Relaxed crystal structures

AgBiTe2 (R-3m), relaxed in r2SCANh:
{"group": "R-3m", "cell": {"a": 4.407, "c": 21.101}, "sites": [["Ag", "3a", 0, 0, 0], ["Bi", "3b", 0, 0, 0.5], ["Te", "6c", 0, 0, 0.2546]]}

Sc2BiTe (P63/mmc), relaxed in r2SCAN+rVV10:
{"group": "P6_3/mmc", "cell": {"a": 4.188, "c": 13.734}, "sites": [["Sc", "4f", "1/3", "2/3", 0.1216], ["Bi", "2a", 0, 0, 0], ["Te", "2d", "1/3", "2/3", 0.75]]}

BiCuOTe (P4/nmm), relaxed in r2SCANh:
{"group": "P4/nmm", "origin": 2, "cell": {"a": 4.019, "c": 9.611}, "sites": [["Bi", "2c", 0.25, 0.25, 0.3745], ["Cu", "2a", 0.75, 0.25, 0], ["O", "2b", 0.75, 0.25, 0.5], ["Te", "2c", 0.25, 0.25, 0.8205]]}
